Relaxed structures: amorphous Hf46Ta27Nb16Zr11 oxide

A learned potential made each cell by melting and quenching, and DFT then relaxed it at 0 K.

A cell of the glass, with its volume free (Hf14Nb5O69Ta9Zr3), relaxed in r2SCAN+rVV10:
100
Lattice="10.9893 0 0 0 10.9893 0 0 0 10.9893" pbc="T T T"
O 9.27 6.135 0.211
O 1.412 2.454 0.31
Nb 7.727 5.074 0.366
O 2.976 9.755 0.374
O 7.414 9.343 0.529
O 4.011 1.645 0.599
O 0.764 10.788 0.564
O 5.722 4.259 0.701
Hf 10.346 2.636 0.776
Hf 9.888 10.196 0.806
O 8.353 3.261 0.978
Hf 4.292 5.917 1.107
O 6.608 6.774 1.056
O 0.077 8.164 1.127
O 2.796 7.302 1.781
Zr 1.737 9.099 1.895
O 6.487 1.531 2.04
O 10.699 4.154 2.096
Hf 6.711 10.494 2.109
O 4.762 10.202 2.243
O 8.72 0.038 2.335
O 7.672 5.035 2.432
O 10.895 1.695 2.578
O 3.37 4.882 2.702
Nb 7.205 3.057 2.794
O 10.86 9.949 2.757
O 4.988 6.736 2.947
O 7.38 8.77 3.032
Hf 6.986 6.805 3.177
O 2.533 10.208 3.436
O 3.962 1.67 3.669
O 8.647 2.413 3.681
Ta 10.046 0.347 3.761
Ta 10.849 3.406 3.807
Hf 3.132 6.699 3.775
O 5.789 3.664 3.909
Ta 4.322 10.907 3.95
O 1.489 7.964 4.006
Hf 3.744 3.6 4.236
O 8.844 7.065 4.167
O 1.626 3.602 4.263
O 6.207 10.653 4.287
O 9.844 4.626 4.85
O 3.81 8.284 5.018
Hf 7.69 9.096 5.044
O 10.607 1.826 5.07
O 6.47 7.325 5.078
O 0.441 10.524 5.208
O 8.888 10.734 5.182
O 3.636 5.421 5.332
Ta 1.934 9.374 5.258
Ta 9.495 6.277 5.746
O 3.309 10.829 5.79
O 0.326 6.421 6.14
O 3.688 2.961 6.343
O 8.972 8.165 6.442
Hf 5.035 7.62 6.485
O 6.411 9.342 6.573
Ta 10.655 0.875 6.793
O 1.685 8.653 6.949
O 8.387 5.514 7.088
O 5.668 5.735 7.093
O 1.293 1.496 7.333
Hf 3.27 1.235 7.414
Hf 3.83 4.744 7.361
O 7.19 2.964 7.637
O 3.365 6.75 7.605
O 5.222 0.782 7.716
O 9.571 1.931 7.812
Hf 1.33 6.855 7.788
O 10.484 10.269 7.772
O 4.516 8.952 7.916
Ta 7.01 4.712 8.148
O 1.903 4.774 8.233
Hf 9.165 8.942 8.302
Nb 6.055 10.255 8.266
O 10.353 7.148 8.619
O 7.87 10.838 8.576
O 5.092 4.095 8.84
O 7.224 8.348 8.821
O 2.823 10.806 8.958
Hf 8.147 1.895 9.23
O 3.106 2.43 9.266
O 1.562 7.86 9.639
Zr 3.327 8.853 9.582
O 8.053 3.98 9.705
O 6.887 6.062 9.776
O 6.261 1.892 10.042
O 10.717 3.559 9.957
Nb 1.561 3.979 10.018
O 5.4 9.755 10.034
O 9.694 8.897 10.247
Ta 4.799 2.963 10.503
Nb 6.436 8.033 10.504
Ta 10.793 7.139 10.567
O 4.553 7.38 10.57
O 0.968 5.642 10.745
Zr 2.449 0.735 10.757
O 9.378 1.01 10.787
O 3.311 4.509 10.914

A cell of the glass, with its volume free (Hf14Nb5O66Ta7Zr4), relaxed in r2SCAN+rVV10:
96
Lattice="11.0069 0 0 0 11.0069 0 0 0 11.0069" pbc="T T T"
O 3.971 0.218 0.101
Ta 5.5 9.882 0.077
O 10.813 2.84 0.298
O 9.839 5.417 0.329
Ta 2.242 10.211 0.509
O 0.223 10.291 0.844
O 3.981 8.866 0.94
Hf 7.257 1.909 0.957
O 5.927 4.507 1.02
Hf 7.932 5.12 0.961
O 9.093 1.177 1.094
O 3.344 3.158 1.065
O 1.557 8.046 1.236
Hf 0.554 6.095 1.436
O 6.624 9.181 1.442
Nb 4.102 4.752 1.695
Ta 8.345 8.314 1.695
O 8.274 3.483 2.11
O 2.62 5.99 2.062
O 7.682 6.628 2.148
O 10.222 7.474 2.146
Hf 10.171 2.883 2.204
O 5.839 1.751 2.391
O 2.31 10.014 2.444
Ta 3.208 7.939 2.465
O 0.194 4.506 2.577
Hf 0.314 9.149 2.569
O 9.268 9.72 2.728
O 4.764 6.742 2.872
O 2.971 1.649 3.281
O 4.454 3.993 3.382
O 10.704 1.465 3.463
Nb 4.671 2.106 3.822
O 1.718 7.928 3.846
O 4.095 8.831 4.015
O 8.076 0.971 4.225
O 0.493 10.197 4.305
Hf 1.421 1.087 4.407
O 7.051 7.902 4.42
Ta 5.276 7.341 4.724
Zr 9.474 10.582 4.652
O 5.324 0.521 4.875
O 9.448 8.553 5.214
O 6.34 2.957 5.253
O 5.408 5.613 5.419
O 2.695 10.835 5.365
Ta 2.428 8.915 5.451
Nb 6.965 1.245 5.712
O 3.965 2.476 5.796
O 1.145 2.333 5.858
O 3.58 7.426 5.98
Nb 7.938 8.235 6.214
O 7.911 10.342 6.215
O 10.377 0.101 6.472
O 5.911 8.239 6.534
Hf 5.09 4.072 6.593
O 1.003 8.625 6.588
Zr 4.054 0.578 6.852
O 8.411 1.739 7.002
O 8.159 6.686 7.198
O 3.544 9.618 7.255
O 5.91 0.821 7.38
O 3.339 4.087 7.62
Hf 1.569 2.899 7.663
Ta 9.153 10.863 7.836
Hf 4.493 7.955 7.949
O 6.565 3.807 8.004
O 0.981 4.815 8.108
O 8.601 8.962 8.132
O 4.891 5.923 8.349
O 2.935 1.434 8.365
O 2.592 7.331 8.515
Hf 8.39 2.99 8.592
Zr 0.89 8.612 8.576
O 10.747 2.517 8.735
O 9.235 4.793 8.814
O 10.692 10.393 9.002
Hf 2.749 5.449 9.073
Hf 8.756 6.973 9.128
O 10.691 7.212 9.152
O 8.756 1.025 9.379
O 5.469 8.911 9.5
O 2.067 3.387 9.798
Hf 10.961 4.358 9.842
Hf 5.776 4.668 9.803
O 2.168 9.393 9.879
O 4.956 2.746 9.966
O 7.243 6.007 10.199
Nb 3.29 2.106 10.397
O 7.579 3.317 10.482
Zr 10.516 0.878 10.603
O 4.033 5.352 10.693
O 1.331 5.632 10.653
O 6.568 0.381 10.874
O 1.648 0.969 10.869
O 8.688 8.205 10.911

A cell of the glass, with its volume free (Hf14Nb5O69Ta9Zr3), relaxed in r2SCAN+rVV10:
100
Lattice="10.8497 0 0 0 10.8497 0 0 0 10.8497" pbc="T T T"
Hf 7.875 2.658 0.106
O 7.469 0.107 0.164
O 0.138 8.964 0.23
O 1.958 10.591 0.159
O 8.211 4.668 0.388
O 4.912 9.633 0.425
O 9.297 6.91 0.5
Ta 4.986 7.648 0.524
Ta 3.693 0.23 0.637
Hf 4.813 3.781 1.03
O 5.728 5.927 1.042
O 2.986 4.895 1.11
O 7.01 8.183 1.187
O 3.916 1.97 1.272
Ta 10.806 10.539 1.343
O 10.77 4.888 1.57
Hf 0.131 7.34 1.625
O 6.552 2.548 1.75
Hf 7.786 6.195 1.67
Nb 7.278 9.93 1.729
O 9.148 2.455 1.784
O 9.143 10.166 2.084
O 0.643 1.148 2.439
O 3.037 10.535 2.519
O 4.268 8.082 2.559
O 0.809 9.113 2.646
Hf 10.816 3.289 2.732
O 2.095 3.052 2.828
O 1.93 6.951 2.79
O 5.807 10.271 2.817
O 7.446 4.682 3.026
O 9.41 6.988 3.007
O 4.607 4.43 3.069
Hf 2.636 5.021 3.121
Zr 7.853 2.685 3.395
O 6.736 6.96 3.473
Ta 2.529 8.723 3.526
Nb 2.241 1.222 3.627
O 7.635 9.148 3.808
O 0.812 4.756 4.053
Ta 5.64 8.588 4.054
O 8.464 0.852 4.248
O 3.996 1.804 4.193
O 9.546 3.342 4.245
Zr 5.988 5.204 4.377
Hf 8.539 7.346 4.732
O 1.852 10.38 4.724
O 4.081 9.398 4.774
O 4.738 6.788 4.85
O 1.186 2.009 5.011
O 6.307 3.132 5.013
O 2.213 7.869 5.343
O 2.911 4.825 5.436
Nb 7.996 10.432 5.439
O 6.14 0.293 5.492
O 7.659 5.65 5.541
Ta 5.095 1.767 5.677
Hf 1.102 3.799 5.772
O 9.27 8.984 5.84
O 6.534 8.541 5.852
O 10.008 6.585 6.013
Hf 3.404 6.526 6.456
Hf 2.676 9.647 6.515
O 3.673 0.691 6.587
O 8.304 0.306 7.094
O 10.404 3.782 7.122
Hf 8.856 5.18 7.12
O 4.134 8.378 7.256
O 4.838 2.697 7.447
O 5.24 5.976 7.412
O 2.004 2.94 7.46
Zr 10.016 7.948 7.579
O 7.844 7.234 7.659
O 0.935 8.88 7.678
Ta 6.075 7.883 7.796
O 10.71 0.96 8.092
O 7.476 4.302 8.139
O 2.478 6.09 8.188
O 2.409 10.635 8.32
Nb 3.196 1.563 8.36
O 6.491 9.701 8.442
Hf 5.58 4.226 8.526
O 9.924 6.139 8.614
Ta 0.274 2.681 8.685
O 9.463 9.51 8.895
Nb 7.943 10.754 8.983
O 7.668 1.692 9.125
Hf 0.614 10.323 9.294
O 1.748 1.816 9.632
O 5.799 7.474 9.638
O 4.308 1.004 9.742
O 1.032 4.302 9.687
O 9.688 3.194 9.838
O 3.931 4.309 9.775
Ta 2.437 5.57 10.033
O 6.113 3.481 10.32
Hf 10.082 5.202 10.474
O 10.25 0.572 10.651
O 3.357 7.248 10.669
O 0.925 6.512 10.797

A cell of the glass, with its volume free (Hf15Nb5O71Ta9Zr3), relaxed in r2SCAN+rVV10:
103
Lattice="11.0836 0 0 0 11.0836 0 0 0 11.0836" pbc="T T T"
O 2.525 2.314 0.271
O 8.064 5.472 0.332
O 6.614 10.201 0.273
O 4.317 8.708 0.529
Hf 5.98 5.14 0.623
O 3.902 5.367 0.941
Hf 1.426 6.466 0.853
O 1.507 8.526 0.915
O 10.937 2.099 1.001
Nb 10.529 3.898 1.064
O 10.553 6.214 1.069
Hf 7.935 0.31 1.205
O 1.328 4.401 1.188
Zr 8.786 7.276 1.199
O 5.139 3.214 1.282
O 7.732 2.38 1.366
Ta 3.263 3.689 1.475
O 6.55 7.21 1.453
O 2.931 10.733 1.655
Hf 1.415 1.085 1.846
O 8.887 9.383 1.776
O 6.176 0.713 2.327
O 3.172 1.976 2.592
O 9.726 3.907 2.697
O 6.407 4.78 2.706
O 2.221 6.806 2.657
O 0.602 10.517 2.654
O 9.113 0.694 2.841
Ta 6.496 2.727 2.754
Hf 1.934 8.912 2.949
Hf 4.37 0.22 3.153
O 8.563 6.858 3.154
O 3.908 9.267 3.245
O 2.916 4.302 3.286
Hf 9.867 9.955 3.445
O 0.823 2.309 3.473
Nb 6.866 6.523 3.782
Hf 9.937 2.24 3.937
O 0.078 8.365 3.877
O 5.093 2.131 4.084
O 7.763 2.833 4.217
O 2.575 0.477 4.426
Nb 2.712 5.961 4.405
O 6.396 8.161 4.406
O 4.513 6.539 4.537
Hf 2.682 2.591 4.637
O 2.423 7.988 4.834
O 5.32 10.62 4.837
O 10.452 0.467 5.028
O 8.735 9.547 5.006
O 0.924 5.96 5.073
Hf 4.496 8.659 5.081
O 7.428 5.555 5.269
O 9.848 3.208 5.704
O 3.1 4.43 5.696
Ta 0.356 7.725 5.775
Hf 5.699 1.086 6.078
Zr 7.888 3.825 6.102
Hf 1.564 0.069 6.175
O 7.787 0.925 6.207
O 1.234 2.155 6.21
O 3.847 2.053 6.293
O 0.265 9.619 6.332
O 3.206 9.929 6.285
Ta 9.118 10.732 6.404
O 6.154 3.045 6.674
O 9.954 7.3 6.773
O 4.683 8.078 7.039
Zr 4.314 3.875 7.23
O 1.599 7.425 7.239
Hf 10.875 2.844 7.467
O 5.89 5.401 7.513
O 5.385 0.158 7.728
O 8.522 9.555 7.735
O 10.262 0.764 7.773
O 0.714 4.543 7.913
O 8.838 3.578 7.985
O 2.24 0.238 8.099
O 3.455 5.696 8.127
Hf 4.011 9.912 8.12
Ta 4.994 6.737 8.377
Nb 1.308 6.173 8.583
O 8.181 6.218 8.677
Hf 9.276 7.953 8.675
O 3.557 2.902 8.85
O 0.701 2.039 9.225
O 5.53 8.691 9.16
O 10.871 6.873 9.399
O 2.757 8.76 9.358
O 10.583 9.527 9.364
Ta 2.551 1.536 9.559
Ta 8.22 4.61 9.586
Nb 10.671 0.207 9.676
O 6.527 3.994 10.046
O 3.768 0.042 10.063
O 2.206 6.084 10.209
O 5.555 6.504 10.222
O 9.86 3.952 10.377
O 8.121 8.11 10.475
O 9.167 0.523 10.653
O 1.234 0.06 10.82
Ta 6.143 8.468 10.958
Ta 2.815 9.646 10.995

A cell of the glass, with its volume free (Hf14Nb4O66Ta8Zr4), relaxed in r2SCAN+rVV10:
96
Lattice="10.5974 0 0 0 10.5974 0 0 0 10.5974" pbc="T T T"
O 3.397 6.629 0.004
O 6.207 2.599 0.13
O 0.983 2.456 0.158
O 7.888 4.528 0.454
Ta 5.855 10 0.658
O 8.715 1.857 0.833
O 6.321 6.532 0.804
O 9.788 8.669 0.843
O 0.479 6.421 0.855
Ta 9.031 10.418 0.885
O 4.713 0.686 1.338
Hf 6.047 4.323 1.416
Nb 4.546 7.188 1.355
O 3.529 2.91 1.481
Ta 1.621 2.773 1.926
O 7.364 10.34 1.956
O 4.555 5.407 2.236
O 5.516 8.708 2.192
Hf 10.154 7.239 2.311
O 10.011 0.287 2.44
O 3.155 7.3 2.777
O 2.196 1.292 2.879
O 5.736 2.845 2.892
O 1.84 4.399 2.958
Hf 4.217 1.469 3.139
O 7.154 4.945 3.135
O 8.132 7.669 3.133
O 0.004 2.719 3.256
O 0.813 8.387 3.259
O 9.912 5.659 3.549
Hf 6.979 9.38 3.762
Hf 3.302 5.461 3.869
O 5.663 0.312 3.956
Nb 9.649 1.142 4.126
O 7.97 2.08 4.073
Ta 2.365 8.353 4.312
O 3.299 9.92 4.29
Ta 6.777 3.548 4.41
Nb 8.261 6.309 4.556
O 4.701 4.287 4.716
Hf 0.304 4.175 4.789
O 8.627 10.101 4.763
O 0.504 0.095 4.945
O 1.537 5.865 5.01
O 8.628 4.38 5.218
O 3.69 7.076 5.241
O 5.844 8.667 5.22
O 3.888 1.665 5.329
O 2.014 3.199 5.472
O 6.668 6.188 5.525
O 9.235 7.448 5.581
O 10.093 2.298 5.805
Hf 4.768 10.412 5.828
O 1.413 8.378 5.948
Hf 1.698 1.245 6.143
O 6.614 3.275 6.272
Hf 10.016 9.243 6.361
O 6.39 0.7 6.525
Hf 4.015 3.52 6.513
Hf 5.291 7.197 6.676
O 10.586 4.728 6.94
Hf 1.412 6.551 6.974
Zr 8.585 3.41 7.076
O 3.073 10.5 7.106
O 0.405 0.08 7.416
O 2.572 4.75 7.435
O 4.862 5.278 7.381
O 8.361 9.568 7.512
O 5.284 9.218 7.567
O 10.553 7.756 7.78
O 1.611 2.22 7.951
O 3.371 7.36 7.962
O 4.482 2.522 8.122
Ta 6.933 10.565 8.13
O 7.696 1.744 8.467
O 7.674 4.568 8.472
O 6.321 7.12 8.463
Zr 0.991 3.944 8.796
Hf 3.584 9.443 8.841
O 9.702 3.148 8.962
Ta 3.712 5.513 9.026
O 1.321 6.01 9.033
Zr 1.045 0.638 9.245
O 5.351 0.275 9.451
O 1.613 9.129 9.509
Ta 7.241 6.047 9.633
O 8.857 6.886 9.737
O 2.861 3.945 9.776
Hf 0.204 7.594 9.815
O 9.873 0.201 9.879
O 2.978 0.609 9.863
Zr 4.241 2.212 10.044
O 5.271 4.835 9.985
Nb 8.082 2.866 10.099
O 7.484 9.933 10.15
O 4.658 8.68 10.493

A cell of the glass, with its volume free (Hf14Nb6O69Ta8Zr3), relaxed in r2SCAN+rVV10:
100
Lattice="10.922 0 0 0 10.922 0 0 0 10.922" pbc="T T T"
Hf 4.891 9.971 0.03
O 9.358 9.859 0.216
Nb 0.663 3.602 0.298
O 0.542 0.366 0.378
O 4.354 7.943 0.38
Ta 0.636 6.8 0.513
Hf 8.145 8.246 0.537
O 4.749 5.322 0.703
O 0.999 8.781 0.694
Hf 6.543 1.665 0.9
Nb 9.592 0.736 1.043
O 4.248 1.966 1.023
O 10.228 2.579 1.031
Ta 3.713 3.716 1.252
O 9.775 7.115 1.282
O 3.191 10.437 1.322
Nb 6.692 4.974 1.379
O 2.27 6.386 1.548
O 6.892 6.915 1.589
O 0.264 5.097 1.711
O 5.704 0.069 1.775
O 8.397 4.545 1.816
O 1.913 3.387 1.915
Ta 1.368 10.326 1.978
O 5.907 3.374 2.139
Hf 4.172 6.789 2.082
O 8.107 0.984 2.267
O 7.967 8.956 2.561
O 10.386 10.801 2.659
Hf 4.073 0.695 2.855
Hf 9.62 5.788 2.941
O 3.693 4.696 2.969
O 5.084 8.303 3.032
O 5.884 5.673 3.238
O 2.032 0.865 3.272
Hf 1.655 5.21 3.337
O 1.629 9.097 3.286
O 0.365 6.92 3.417
Ta 6.891 7.69 3.656
O 3.097 6.942 4.005
Zr 8.682 10.446 4.01
O 4.219 2.296 4.127
O 10.704 4.695 4.197
O 8.288 6.561 4.182
O 4.229 10.255 4.207
Nb 5.117 4.013 4.433
Ta 4.023 8.502 4.826
O 1.914 3.834 4.894
Hf 0.652 8.252 4.861
O 7.22 9.216 4.922
O 9.956 9.311 4.928
O 6.872 3.522 4.97
Hf 2.002 1.717 5.243
O 8.276 1.107 5.27
O 5.673 7.4 5.31
O 2.341 9.017 5.68
O 0.322 0.831 5.87
O 4.545 4.478 6
O 0.739 6.651 6.129
O 9.504 3.73 6.161
Hf 0.385 4.588 6.18
Ta 8.007 2.65 6.26
O 3.028 0.693 6.523
O 4.653 9.274 6.577
Ta 6.469 8.571 6.863
O 1.254 2.806 7.043
O 8.171 7.532 7.055
Hf 2.779 9.869 7.528
O 7.094 10.138 7.638
O 6.647 2.227 7.675
O 2.93 7.547 7.73
Hf 0.021 1.253 7.787
O 7.294 4.714 7.84
O 1.806 5.134 7.795
O 0.843 8.852 7.836
O 9.032 1.971 7.892
O 10.193 5.734 7.89
Ta 1.054 6.958 8.218
Nb 8.414 6.175 8.277
O 5.85 7.564 8.315
O 4.251 2.672 8.554
Hf 2.436 3.471 8.583
O 1.452 0.109 8.713
Zr 7.665 0.678 8.828
Nb 5.733 3.784 8.758
O 9.695 10.737 8.755
O 4.642 5.255 8.93
Hf 4.097 7.275 9.327
O 3.875 9.484 9.255
O 0.752 2.633 9.506
O 10.686 7.631 9.691
Zr 0.174 9.718 9.768
O 2.091 6.842 9.926
O 8.067 6.667 10.024
O 5.897 0.754 10.107
O 0.183 5.169 10.303
O 6.457 3.648 10.547
O 2.664 3.944 10.566
O 6.674 9.198 10.628
O 8.259 1.425 10.691
